Relaxed structures from a DFT study of an O vacancy near the interface of amorphous Al2O3 on amorphous SiO2

They can include metastable forms and reference structures, such as a clean host or a free molecule. Learned potentials proposed many of the starting structures, and made any amorphous part.

A periodic cell (Al52O147Si35), relaxed in r2SCAN:
234
Lattice="11 0 0 0 11 0 0 0 24.3453" pbc="T T T"
O 0.78 2.244 0.034
Al 5.527 1.089 0.15
Al 2.554 2.553 0.168
O 3.585 9.149 0.231
O 2.844 6.278 0.259
Si 8.668 5.329 0.429
Si 6.866 7.57 0.36
O 4.485 2.458 0.495
Al 10.389 3.013 0.699
Al 5.812 4.919 0.713
Al 0.603 0.625 0.811
O 2.475 0.73 0.784
O 9.677 1.455 1.183
O 7.477 4.461 1.175
Al 9.668 7.877 1.246
O 5.862 6.657 1.298
O 7.912 8.424 1.308
Al 3.525 10.531 1.481
O 1.706 8.037 1.596
O 5.137 0.235 1.71
O 9.398 6.148 1.659
O 2.57 3.46 1.764
Al 2.319 6.417 2.015
Al 4.186 2.999 2.199
O 10.801 3.613 2.315
O 5.3 4.313 2.267
Al 8.509 1.294 2.487
O 0.523 10.885 2.475
O 10.398 8.587 2.612
Al 1.138 9.217 2.822
O 7.482 10.888 2.801
O 1.119 5.528 2.874
Al 7.313 9.154 2.934
O 7.058 2.331 2.974
Al 10.241 5.204 2.954
O 2.946 9.954 3.044
Al 1.438 3.667 3.126
Al 7.054 4.19 3.052
Al 5.349 6.829 3.066
Al 5.908 0.904 3.238
O 5.737 8.498 3.157
O 3.582 6.523 3.274
O 4.398 2.01 3.638
O 8.698 4.44 3.684
Al 0.247 0.868 3.918
O 9.54 1.399 3.94
O 1.551 2.011 3.914
O 6.354 5.685 4.029
O 8.33 8.402 4.13
O 10.14 6.292 4.325
Al 10.135 8.022 4.343
O 2.683 4.082 4.396
O 0.942 8.541 4.463
Al 3.815 10.276 4.561
O 5.503 10.857 4.645
Al 2.979 5.738 4.832
Al 3.093 2.344 4.958
Al 9.35 2.391 5.399
O 10.792 3.366 5.391
Al 9.11 5.205 5.35
O 0.188 10.883 5.435
O 2.946 0.515 5.529
O 3.517 8.811 5.541
O 4.373 5.687 5.844
Al 6.2 5.957 5.84
Al 7.843 8.233 5.844
Al 1.831 8.334 5.929
O 8.311 3.669 6.045
O 8.001 6.415 6.08
O 1.955 6.6 6.141
O 7.914 10.058 6.127
Al 6.437 0.053 6.202
O 6.066 7.734 6.23
O 9.812 8.383 6.188
Al 9.646 10.428 6.436
Al 1.562 0.149 6.542
O 6.517 1.694 6.577
O 9.46 1.244 6.721
O 3.482 2.957 6.66
O 10.274 5.489 6.734
Al 4.66 8.564 6.855
Al 10.95 3.932 7.015
O 6.07 4.613 7.085
Al 7.078 3.177 7.166
O 5.522 10.033 7.241
Al 4.299 4.534 7.283
O 1.651 9.513 7.314
Al 9.755 6.908 7.612
O 1.233 1.448 7.671
O 1.519 4.234 7.669
Al 1.793 5.95 7.866
Al 2.481 2.796 8.23
O 10.077 10.485 8.177
Al 10.474 1.311 8.318
O 10.098 3.11 8.364
O 3.5 5.859 8.352
O 0.408 6.981 8.462
O 8.697 8.119 8.506
O 3.939 8.741 8.496
O 8.681 5.693 8.776
O 7.338 3.283 8.967
O 4.22 3.583 8.959
Al 2.372 9.379 8.99
Al 5.661 9.605 8.977
Al 8.886 9.712 9.213
O 7.275 10.394 9.295
Al 8.959 4.04 9.351
Al 7.692 6.996 9.416
O 6.169 7.924 9.636
O 5.009 0.109 9.702
Al 5.793 3.644 9.824
O 1.874 2.728 9.917
O 2.379 10.85 9.951
Al 3.669 5.335 10.136
O 10.794 1.028 10.165
O 1.694 5.458 10.162
Al 0.623 6.889 10.238
O 1.848 8.214 10.303
O 5.568 5.284 10.395
Al 6.627 0.639 10.496
Al 1.543 1.237 10.794
O 9.473 9.862 10.826
O 8.254 1.221 10.91
O 9.785 4.144 10.892
O 5.876 2.392 11.091
O 3.952 6.87 11.127
Al 3.984 10.816 11.091
Si 9.612 0.41 11.194
O 7.729 6.742 11.151
Al 5.808 6.968 11.231
O 10.269 7.254 11.194
Al 1.454 3.955 11.257
Si 2.878 7.985 11.622
O 3.276 4.149 11.656
O 3.633 9.328 11.887
O 5.786 10.892 11.926
O 3.073 1.006 12.022
O 0.906 2.355 12.183
O 7.574 3.961 12.197
Si 9.006 7.067 12.158
Si 9.153 4.277 12.383
Si 6.412 2.947 12.577
O 0.873 4.941 12.611
O 10.146 0.612 12.709
O 1.941 7.375 12.772
O 5.963 7.748 12.807
O 9.221 5.737 13.051
Si 3.681 4.027 13.248
O 8.534 8.232 13.171
Si 10.754 1.996 13.308
O 5.287 3.861 13.299
O 9.697 3.183 13.409
Si 6.065 0.231 13.485
O 6.835 1.677 13.491
Si 1.62 5.972 13.566
Si 3.217 1.115 13.656
Si 7.033 8.393 13.818
O 3.083 2.695 13.98
O 3.069 5.318 14.015
O 6.845 10 14.135
O 4.622 0.507 14.16
O 2.095 0.202 14.359
O 0.142 1.744 14.849
O 0.692 6.365 14.808
O 6.979 7.695 15.281
Si 1.077 0.631 15.543
O 0.273 10.371 16.103
Si 0.048 6.494 16.263
O 10.425 7.974 16.483
O 9.876 5.41 16.555
O 1.921 1.296 16.728
Si 6.883 7.819 16.883
Si 10.742 9.359 17.242
O 1.225 6.255 17.335
O 7.115 9.405 17.29
O 5.442 7.261 17.374
O 8.151 1.192 17.613
O 7.853 6.723 17.575
O 1.883 3.709 17.695
Si 8.898 5.531 17.853
O 3.234 8.301 18.014
O 9.481 9.989 17.996
Si 7.996 10.576 18.047
Si 2.042 2.159 18.065
O 8.269 4.015 18.076
Si 1.904 5.194 18.325
O 3.453 5.674 18.428
Si 4.246 7.096 18.407
O 0.779 9.108 18.439
O 3.489 1.852 18.737
Si 8.105 2.493 18.655
O 9.769 6.128 19.101
Si 2.225 8.979 19.07
O 0.943 1.65 19.157
O 6.668 2.267 19.406
O 2.772 10.419 19.475
O 7.367 10.692 19.541
O 1.073 5.134 19.725
O 9.212 2.295 19.849
Si 3.498 0.767 19.945
O 4.703 7.277 19.978
Si 6.507 0.876 20.246
O 4.982 0.415 20.351
Si 10.654 5.635 20.377
O 2.227 8.011 20.389
Si 1.018 1.535 20.787
O 9.58 4.604 21.045
Si 3.579 7.486 21.127
O 2.593 1.364 21.172
Si 9.735 3.029 21.214
O 0.139 0.335 21.378
O 0.336 2.85 21.396
O 0.055 6.547 21.631
O 6.949 1.079 21.756
O 10.558 8.974 21.905
O 3.25 6.185 22.017
O 4.061 8.695 22.094
O 8.984 2.446 22.521
Si 10.496 10.436 22.556
Si 0.211 7.733 22.722
Si 8.045 1.183 22.916
O 8.963 10.857 22.893
O 2.65 3.879 23.339
Si 3.424 5.251 23.343
O 4.952 10.939 23.335
Si 4.721 9.383 23.373
O 5.006 5.075 23.59
O 6.067 8.545 23.744
O 7.76 6.427 23.945
O 10.261 7.557 24.035
O 0.299 10.411 23.957
O 9.719 4.35 24.15
Al 2.171 8 24.209
O 7.213 1.409 24.282

A periodic cell (Al52O147Si35, charge +1, net moment 1 μB), relaxed in r2SCAN:
234
Lattice="11 0 0 0 11 0 0 0 24.3453" pbc="T T T"
O 0.781 2.189 0.039
Al 1.963 8.095 0.025
Al 5.489 1.103 0.144
Al 2.546 2.577 0.185
O 2.663 6.37 0.24
O 3.482 9.157 0.214
Si 6.936 7.568 0.349
Si 8.674 5.263 0.385
O 4.47 2.498 0.483
Al 10.41 2.976 0.734
Al 5.769 4.889 0.697
O 2.499 0.751 0.846
Al 0.652 0.601 0.88
O 7.457 4.456 1.116
O 9.692 1.445 1.248
Al 9.801 7.834 1.238
O 8.047 8.423 1.24
O 5.97 6.62 1.283
O 9.501 6.109 1.548
Al 3.542 10.534 1.518
O 5.148 0.258 1.71
O 2.573 3.484 1.773
O 1.76 8.087 1.753
Al 2.334 6.437 2.066
Al 4.181 2.999 2.219
O 10.836 3.618 2.317
O 5.305 4.308 2.269
Al 8.53 1.307 2.547
O 0.532 10.903 2.541
O 10.443 8.582 2.619
O 7.501 10.897 2.782
Al 10.26 5.202 2.945
O 1.135 5.539 2.902
Al 7.384 9.162 2.894
Al 1.171 9.268 2.934
O 7.068 2.338 2.978
Al 5.401 6.834 3.048
O 5.804 8.503 3.04
Al 7.052 4.194 3.054
O 2.971 9.994 3.096
Al 5.921 0.905 3.247
Al 1.462 3.682 3.155
O 3.633 6.522 3.273
O 4.411 2.009 3.649
O 8.707 4.466 3.634
O 1.58 2.03 3.93
Al 0.259 0.911 3.977
O 9.543 1.406 3.993
O 6.372 5.686 4.026
O 8.357 8.414 4.12
O 10.137 6.301 4.299
O 2.72 4.098 4.401
Al 10.151 8.027 4.367
O 0.943 8.556 4.53
Al 3.832 10.309 4.617
O 5.528 10.853 4.65
Al 3.014 5.751 4.856
Al 3.117 2.361 4.986
Al 9.113 5.216 5.338
O 10.807 3.346 5.408
Al 9.355 2.385 5.456
O 0.206 10.906 5.471
O 2.962 0.541 5.569
O 3.533 8.825 5.564
Al 6.219 5.967 5.845
Al 7.859 8.246 5.839
O 4.404 5.699 5.858
O 8.31 3.685 6.019
Al 1.855 8.336 5.981
O 8.01 6.426 6.066
O 7.94 10.068 6.122
Al 6.466 0.061 6.211
O 1.985 6.601 6.163
O 6.081 7.754 6.196
O 9.816 8.383 6.196
Al 9.663 10.433 6.47
Al 1.579 0.16 6.583
O 6.545 1.709 6.554
O 3.505 2.974 6.671
O 10.287 5.497 6.71
O 9.459 1.245 6.771
Al 4.687 8.57 6.872
Al 10.971 3.947 7.023
O 6.094 4.627 7.096
Al 7.093 3.189 7.17
O 5.553 10.04 7.25
Al 4.325 4.544 7.301
O 1.67 9.525 7.343
Al 9.78 6.908 7.618
O 1.249 1.464 7.696
O 1.54 4.241 7.673
Al 1.821 5.949 7.905
Al 2.502 2.806 8.248
O 10.109 10.485 8.204
Al 10.494 1.322 8.353
O 10.115 3.126 8.37
O 3.533 5.862 8.363
O 0.425 6.984 8.462
O 8.731 8.124 8.517
O 3.961 8.756 8.506
O 8.704 5.692 8.765
O 7.353 3.284 8.971
O 4.235 3.579 8.97
Al 2.399 9.397 9.013
Al 5.69 9.614 8.988
Al 8.919 9.711 9.243
O 7.304 10.391 9.317
Al 8.972 4.045 9.363
Al 7.72 6.997 9.41
O 6.191 7.914 9.603
O 5.039 0.121 9.709
Al 5.809 3.638 9.837
O 1.886 2.742 9.931
O 2.405 10.875 9.958
Al 3.686 5.334 10.148
O 1.709 5.469 10.145
O 10.813 1.042 10.19
Al 0.635 6.902 10.243
O 1.858 8.227 10.305
O 5.58 5.278 10.4
Al 6.652 0.644 10.514
Al 1.565 1.252 10.815
O 8.275 1.23 10.927
O 9.789 4.144 10.906
O 9.501 9.871 10.855
O 5.895 2.396 11.109
O 7.741 6.735 11.142
O 3.962 6.879 11.109
Al 4.009 10.836 11.098
Si 9.632 0.42 11.22
Al 5.817 6.968 11.195
O 10.275 7.262 11.191
Al 1.462 3.967 11.259
Si 2.899 7.998 11.617
O 3.281 4.164 11.67
O 3.648 9.342 11.877
O 5.8 10.904 11.94
O 3.093 1.02 12.036
O 0.926 2.371 12.202
O 7.586 3.965 12.228
Si 9.012 7.069 12.154
Si 9.165 4.283 12.4
Si 6.422 2.953 12.599
O 0.874 4.97 12.592
O 10.164 0.628 12.734
O 5.949 7.791 12.737
O 1.966 7.391 12.77
O 9.232 5.748 13.056
O 8.525 8.233 13.162
Si 10.775 2.012 13.329
O 5.29 3.866 13.314
Si 3.683 4.034 13.264
O 9.723 3.203 13.435
Si 6.076 0.235 13.5
O 6.846 1.681 13.513
Si 1.623 5.991 13.554
Si 3.233 1.123 13.67
Si 7.011 8.392 13.773
O 3.09 2.701 14
O 3.055 5.321 14.03
O 6.845 9.99 14.143
O 4.635 0.513 14.179
O 2.114 0.202 14.368
O 0.67 6.407 14.773
O 0.167 1.75 14.873
O 6.886 7.61 15.192
Si 1.081 0.607 15.543
O 0.266 10.332 16.061
Si 10.989 6.475 16.21
O 9.798 5.387 16.43
O 10.389 7.949 16.513
O 1.903 1.218 16.779
Si 6.804 7.767 16.785
O 7.091 9.352 17.116
Si 10.706 9.362 17.218
O 1.149 6.185 17.29
O 5.359 7.294 17.349
O 8.016 1.157 17.516
O 7.749 6.653 17.488
O 1.8 3.648 17.715
Si 8.801 5.462 17.711
O 9.421 10.01 17.921
Si 7.908 10.527 17.905
O 8.155 3.959 17.966
O 3.119 8.268 18.027
Si 2.013 2.106 18.095
Si 1.877 5.156 18.264
O 3.421 5.635 18.338
Si 4.167 7.081 18.374
O 0.716 9.183 18.465
Si 8.047 2.437 18.569
O 3.474 1.874 18.773
O 9.704 6.043 18.956
Si 2.172 9.029 19.079
O 0.928 1.584 19.207
O 7.207 10.556 19.363
O 6.732 2.174 19.516
O 2.811 10.438 19.468
O 9.273 2.292 19.649
O 1.086 5.178 19.704
Si 3.501 0.795 19.984
O 4.585 7.234 19.961
Si 6.525 0.724 20.241
Si 10.612 5.618 20.211
O 2.146 8.106 20.443
O 4.966 0.468 20.463
Si 0.997 1.391 20.822
O 9.675 4.565 20.968
Si 9.622 2.983 21.081
Si 3.506 7.513 21.129
O 2.579 1.385 21.206
O 0.377 0.002 21.386
O 10.846 6.678 21.43
O 0.112 2.531 21.519
O 7.137 0.559 21.707
O 3.082 6.242 22.033
O 4.088 8.678 22.088
O 8.527 2.661 22.215
O 10.072 9.008 22.211
Si 0.023 7.771 22.533
Si 10.569 10.49 22.683
Si 7.999 1.273 22.846
O 9.291 0.339 23.096
O 2.566 3.931 23.376
Si 3.304 5.325 23.366
Si 4.684 9.36 23.399
O 4.907 10.919 23.371
O 4.886 5.189 23.634
O 6.047 8.546 23.81
O 7.913 6.483 23.9
O 0.459 10.277 24.039
O 9.695 4.243 24.109
O 7.133 1.505 24.172
O 10.947 7.533 24.167

A periodic cell (Al52O147Si35, charge -1, net moment 1 μB), relaxed in r2SCAN:
234
Lattice="11 0 0 0 11 0 0 0 24.3453" pbc="T T T"
O 0.78 2.245 0.019
Al 5.525 1.089 0.15
Al 2.556 2.551 0.159
O 2.841 6.279 0.241
O 3.59 9.152 0.218
Si 8.667 5.322 0.421
Si 6.873 7.568 0.355
O 4.48 2.458 0.483
Al 10.39 3.013 0.694
Al 5.811 4.915 0.709
Al 0.601 0.626 0.806
O 2.475 0.725 0.768
O 9.678 1.452 1.167
O 7.478 4.459 1.167
Al 9.674 7.873 1.243
O 5.866 6.654 1.285
O 7.921 8.424 1.298
Al 3.524 10.532 1.484
O 9.408 6.142 1.644
O 1.71 8.038 1.587
O 5.138 0.234 1.701
O 2.568 3.459 1.748
Al 2.321 6.415 2.009
Al 4.184 2.997 2.196
O 10.8 3.612 2.305
O 5.3 4.308 2.26
Al 8.517 1.297 2.485
O 0.523 10.886 2.467
O 10.403 8.583 2.606
Al 1.141 9.217 2.822
O 7.488 10.891 2.785
O 1.117 5.525 2.86
Al 7.32 9.159 2.927
O 7.063 2.33 2.96
Al 10.241 5.202 2.952
O 2.944 9.957 3.043
Al 1.44 3.665 3.117
Al 7.051 4.188 3.059
Al 5.354 6.84 3.06
O 5.739 8.51 3.122
Al 5.913 0.905 3.237
O 3.589 6.522 3.258
O 4.399 2.004 3.63
O 8.7 4.439 3.68
Al 0.255 0.865 3.919
O 9.55 1.406 3.932
O 1.554 2.014 3.904
O 6.355 5.691 4.02
O 8.332 8.405 4.125
O 10.136 6.295 4.318
Al 10.137 8.026 4.345
O 2.696 4.079 4.375
O 0.94 8.545 4.461
Al 3.815 10.285 4.565
O 5.509 10.857 4.643
Al 2.988 5.736 4.817
Al 3.098 2.349 4.958
Al 9.108 5.207 5.349
Al 9.349 2.391 5.397
O 10.793 3.366 5.395
O 0.195 10.89 5.44
O 2.951 0.531 5.53
O 3.517 8.82 5.541
O 4.374 5.678 5.84
Al 6.197 5.958 5.837
Al 7.838 8.235 5.839
Al 1.833 8.336 5.929
O 8.31 3.67 6.048
O 7.997 6.415 6.075
O 1.947 6.591 6.108
O 7.915 10.058 6.13
Al 6.437 0.055 6.205
O 6.06 7.739 6.205
O 9.809 8.379 6.191
Al 9.648 10.428 6.436
Al 1.571 0.159 6.552
O 6.507 1.694 6.599
O 9.458 1.245 6.72
O 3.473 2.971 6.665
O 10.273 5.492 6.73
Al 4.656 8.557 6.861
Al 10.947 3.934 7.02
O 6.071 4.62 7.097
Al 7.075 3.179 7.172
O 5.524 10.029 7.245
Al 4.299 4.539 7.286
O 1.648 9.519 7.319
Al 9.758 6.911 7.615
O 1.226 1.457 7.683
O 1.51 4.245 7.688
Al 1.798 5.967 7.826
Al 2.475 2.801 8.239
O 10.069 10.489 8.184
Al 10.465 1.313 8.318
O 10.095 3.111 8.372
O 3.493 5.865 8.354
O 0.412 6.968 8.467
O 8.706 8.117 8.522
O 3.946 8.752 8.517
O 8.691 5.692 8.78
O 7.337 3.286 8.98
O 4.21 3.596 8.976
Al 2.366 9.375 8.991
Al 5.653 9.608 8.982
Al 8.881 9.713 9.218
O 7.27 10.395 9.307
Al 8.958 4.042 9.358
Al 7.685 6.99 9.41
O 5.005 0.118 9.713
O 6.171 7.928 9.654
Al 5.789 3.644 9.831
O 1.872 2.728 9.933
O 2.371 10.839 9.975
Al 3.663 5.336 10.139
O 10.784 1.032 10.177
O 1.704 5.454 10.21
Al 0.63 6.879 10.236
O 1.846 8.211 10.32
O 5.564 5.28 10.417
Al 6.621 0.642 10.5
Al 1.536 1.232 10.797
O 9.467 9.861 10.835
O 8.243 1.221 10.936
O 9.77 4.137 10.91
O 5.873 2.399 11.111
O 3.954 6.87 11.139
Al 3.973 10.806 11.092
Si 9.604 0.409 11.202
O 7.739 6.737 11.152
Al 5.809 6.966 11.231
O 10.289 7.247 11.214
Al 1.465 3.95 11.277
Si 2.877 7.983 11.634
O 3.281 4.137 11.687
O 3.624 9.329 11.919
O 5.785 10.888 11.935
O 3.084 1.009 12.033
O 0.908 2.343 12.199
O 7.566 3.965 12.242
Si 9.013 7.062 12.158
Si 9.148 4.275 12.4
Si 6.407 2.944 12.597
O 0.876 4.917 12.647
O 10.136 0.609 12.722
O 1.955 7.364 12.795
O 5.968 7.739 12.815
O 9.224 5.738 13.064
O 8.542 8.229 13.174
Si 10.749 1.992 13.314
O 5.284 3.848 13.339
Si 3.679 4.015 13.274
O 9.699 3.183 13.428
Si 6.064 0.224 13.49
O 6.831 1.67 13.511
Si 1.627 5.963 13.579
Si 3.223 1.105 13.662
Si 7.041 8.389 13.814
O 3.081 2.681 14.008
O 3.068 5.304 14.049
O 6.848 9.993 14.144
O 4.624 0.494 14.178
O 2.098 0.189 14.363
O 0.694 6.371 14.818
O 0.138 1.734 14.859
O 6.991 7.688 15.281
Si 1.082 0.626 15.542
O 0.283 10.366 16.114
Si 0.043 6.497 16.264
O 10.415 7.974 16.49
O 9.87 5.413 16.556
O 1.928 1.295 16.725
Si 6.883 7.819 16.877
Si 10.741 9.358 17.247
O 1.215 6.261 17.343
O 7.115 9.405 17.284
O 5.437 7.265 17.363
O 8.151 1.194 17.603
O 7.846 6.725 17.584
O 1.879 3.713 17.689
Si 8.895 5.535 17.853
O 3.227 8.299 18.004
O 9.479 9.994 17.997
Si 7.994 10.579 18.039
Si 2.041 2.162 18.057
O 8.263 4.019 18.07
Si 1.901 5.196 18.324
O 3.451 5.675 18.42
Si 4.243 7.098 18.399
O 0.771 9.101 18.448
Si 8.102 2.495 18.645
O 3.487 1.861 18.736
O 0.94 1.651 19.146
O 9.769 6.13 19.099
Si 2.224 8.978 19.067
O 6.662 2.268 19.388
O 2.772 10.422 19.453
O 7.36 10.696 19.53
O 1.071 5.133 19.724
O 9.21 2.3 19.837
Si 3.493 0.768 19.937
O 4.706 7.28 19.965
Si 6.502 0.881 20.235
O 4.978 0.417 20.338
Si 10.653 5.637 20.378
O 2.236 8.014 20.386
Si 1.01 1.535 20.777
O 9.576 4.604 21.037
Si 3.59 7.488 21.125
O 2.584 1.355 21.163
Si 9.734 3.029 21.207
O 0.117 0.342 21.353
O 0.337 2.856 21.38
O 0.053 6.552 21.626
O 6.949 1.092 21.738
O 10.568 8.978 21.885
O 3.26 6.182 22.002
O 4.078 8.702 22.08
O 8.986 2.438 22.506
Si 10.489 10.438 22.54
Si 0.218 7.742 22.718
Si 8.041 1.181 22.907
O 8.951 10.849 22.866
O 2.652 3.878 23.321
Si 3.428 5.25 23.337
O 4.965 10.94 23.319
Si 4.732 9.385 23.37
O 5.009 5.073 23.579
O 6.078 8.542 23.729
O 7.77 6.428 23.934
O 0.296 10.426 23.934
O 10.265 7.575 24.025
O 9.716 4.344 24.133
Al 2.176 8.003 24.208
O 7.209 1.412 24.264

A periodic cell (Al52O147Si35, charge +2), relaxed in HSE06:
234
Lattice="11 0 0 0 11 0 0 0 24.3453" pbc="T T T"
Si 9.07 5.191 0.137
O 2.914 6.391 0.065
Si 7.288 7.507 0.17
O 2.063 9.836 0.199
Al 5.134 0.998 0.288
Al 2.503 2.995 0.254
Al 6.09 3.968 0.256
Al 2.579 8.199 0.275
O 1.104 1.904 0.47
O 4.342 8.687 0.547
O 7.747 4.439 0.55
Al 0.942 0.061 0.664
O 3.929 2.137 0.824
Al 10.633 2.882 0.865
O 6.415 6.574 1.104
O 8.283 8.426 1.139
O 9.313 1.881 1.194
Al 10.052 7.872 1.166
O 9.651 6.103 1.418
O 2.742 4.148 1.625
O 5.349 0.1 1.803
O 1.921 7.686 1.819
O 5.614 3.946 1.984
Al 2.542 5.97 1.969
Al 4.652 9.507 2.089
O 0.1 3.779 2.375
Al 4.043 3.227 2.509
O 0.899 10.781 2.469
Al 8.607 1.335 2.616
O 10.627 8.558 2.601
Al 5.648 6.675 2.708
O 5.95 8.492 2.789
Al 7.642 9.137 2.761
O 7.674 10.863 2.814
Al 10.123 5.166 2.853
Al 1.452 9.056 2.861
O 3.951 6.371 3.027
Al 7.047 4.048 3.115
O 7.184 2.254 3.243
O 3.296 9.684 3.173
Al 6.006 0.885 3.325
O 8.717 4.381 3.541
O 1.585 5.558 3.503
O 4.533 1.921 3.653
Al 1.312 3.74 3.75
Al 0.501 0.73 3.887
O 9.843 1.403 3.88
O 6.407 5.574 3.887
O 1.704 1.992 4.002
O 8.463 8.359 4.05
O 3.168 3.891 4.179
O 10.164 6.255 4.177
Al 10.302 7.987 4.326
O 1.085 8.502 4.522
Al 3.067 5.725 4.631
O 5.624 10.739 4.66
Al 3.933 10.204 4.75
Al 3.32 2.218 5.004
O 0.04 3.523 5.238
Al 9.604 2.408 5.312
Al 9.166 5.235 5.297
O 0.342 10.816 5.427
O 3.059 0.461 5.598
O 4.414 5.683 5.747
Al 6.217 5.952 5.708
O 3.612 8.747 5.672
Al 7.953 8.201 5.777
O 8.002 6.376 5.908
O 8.521 3.638 5.953
Al 1.926 8.259 6.022
O 6.146 7.734 6.123
O 9.899 8.309 6.143
O 8.061 10.033 6.069
O 2.055 6.542 6.197
Al 6.58 10.993 6.222
Al 9.77 10.447 6.403
O 6.684 1.652 6.493
Al 1.655 0.099 6.607
O 9.683 1.283 6.621
O 3.558 2.942 6.636
O 10.327 5.535 6.651
O 6.153 4.541 6.878
Al 4.788 8.485 6.943
Al 0.059 4.018 6.979
Al 7.216 3.159 7.06
Al 4.391 4.528 7.209
O 5.654 9.981 7.256
O 1.731 9.484 7.381
O 1.625 4.227 7.645
Al 9.9 6.933 7.631
O 1.345 1.449 7.666
Al 1.941 5.934 7.933
O 10.128 10.538 8.141
Al 2.592 2.795 8.244
Al 10.596 1.347 8.303
O 10.187 3.151 8.277
O 3.671 5.852 8.318
O 0.507 6.947 8.475
O 8.807 8.148 8.469
O 4.043 8.76 8.549
O 8.777 5.728 8.706
O 7.426 3.318 8.864
O 4.325 3.564 8.901
Al 5.735 9.622 9.017
Al 2.477 9.386 9.055
Al 8.956 9.742 9.189
Al 9.035 4.071 9.289
O 7.343 10.41 9.308
Al 7.809 7.027 9.391
O 6.27 7.916 9.579
O 5.074 0.122 9.728
Al 5.895 3.64 9.774
O 1.983 2.716 9.925
O 2.455 10.871 9.986
O 10.868 1.069 10.133
Al 3.794 5.332 10.119
O 1.826 5.454 10.072
O 5.669 5.278 10.344
Al 0.718 6.871 10.265
O 1.94 8.194 10.316
Al 6.689 0.658 10.519
Al 1.609 1.243 10.835
O 9.817 4.157 10.836
O 9.572 9.885 10.781
O 8.325 1.23 10.893
O 5.962 2.421 11.063
O 4.05 6.849 11.113
O 7.821 6.755 11.115
Al 4.053 10.844 11.143
Si 9.688 0.429 11.156
Al 1.567 3.965 11.239
Al 5.905 6.969 11.183
O 10.344 7.272 11.178
Si 2.989 7.97 11.624
O 3.357 4.162 11.656
O 3.759 9.304 11.84
O 5.819 10.961 11.95
Si 9.082 7.073 12.147
O 3.051 0.91 12.154
O 0.976 2.397 12.18
O 7.627 3.989 12.175
Si 9.208 4.283 12.337
O 0.935 5.031 12.499
Si 6.465 2.988 12.566
O 10.249 0.615 12.655
O 6.041 7.802 12.72
O 2.052 7.402 12.788
O 9.296 5.734 13.013
O 8.592 8.21 13.182
Si 10.81 2 13.284
O 5.343 3.907 13.285
Si 3.736 4.041 13.259
O 9.76 3.19 13.356
Si 6.13 0.277 13.506
O 6.878 1.728 13.493
Si 1.648 6.003 13.545
Si 3.272 1.107 13.782
Si 7.074 8.429 13.77
O 3.169 2.706 13.995
O 3.061 5.302 14.024
O 6.952 10.041 14.085
O 4.702 0.507 14.218
O 2.221 0.289 14.685
O 0.65 6.402 14.737
O 0.13 1.7 14.825
O 6.867 7.752 15.228
Si 1.04 0.711 15.71
Si 10.92 6.535 16.157
O 0.285 10.434 16.322
O 9.687 5.492 16.37
O 10.345 8.03 16.432
Si 6.685 7.847 16.816
O 1.615 1.568 16.935
O 1.049 6.22 17.254
O 5.217 7.318 17.275
O 6.929 9.408 17.297
Si 10.607 9.356 17.317
O 7.623 6.708 17.484
O 8.008 1.174 17.591
Si 8.652 5.485 17.618
O 7.987 3.984 17.771
O 2.969 8.254 18.035
O 9.29 9.965 18.017
Si 7.805 10.577 18.05
O 1.312 3.81 18.212
Si 1.562 2.241 18.373
Si 1.684 5.357 18.43
O 3.276 5.695 18.448
Si 4.074 7.124 18.363
Si 7.808 2.539 18.504
O 0.511 8.948 18.604
O 9.474 5.909 18.957
O 2.983 2.05 19.125
O 6.321 2.284 19.147
Si 2.023 8.973 19.112
O 2.491 10.491 19.224
O 0.456 1.488 19.34
O 7.076 10.778 19.513
O 8.833 2.586 19.799
O 0.947 5.766 19.838
O 4.624 7.401 19.897
Si 3.08 0.73 20.045
Si 6.119 0.967 20.087
O 4.62 0.432 20.307
Si 10.398 5.875 20.253
O 2.234 8.224 20.559
Si 0.471 1.143 20.938
Si 3.593 7.544 21.133
Si 9.408 3.166 21.195
O 9.82 4.699 21.173
O 2.054 0.939 21.323
O 10.209 7.125 21.296
O 10.582 10.892 21.497
O 6.472 1.398 21.586
O 10.742 2.385 21.673
O 3.382 6.127 21.863
O 4.093 8.549 22.331
O 8.277 3.073 22.371
O 9.058 9.083 22.58
Si 9.782 7.676 22.704
Si 7.427 1.769 22.782
Si 9.68 10.586 22.828
O 8.383 0.522 23.048
O 2.545 4.005 23.226
Si 3.487 5.303 23.25
O 6.486 8.399 23.467
Si 5.048 9.167 23.452
O 5.141 10.743 23.462
O 4.996 4.837 23.612
O 8.502 6.616 23.564
O 10.806 7.671 23.937
O 6.409 2.184 24.06
O 10.27 4.238 24.114
O 10.499 10.592 24.19
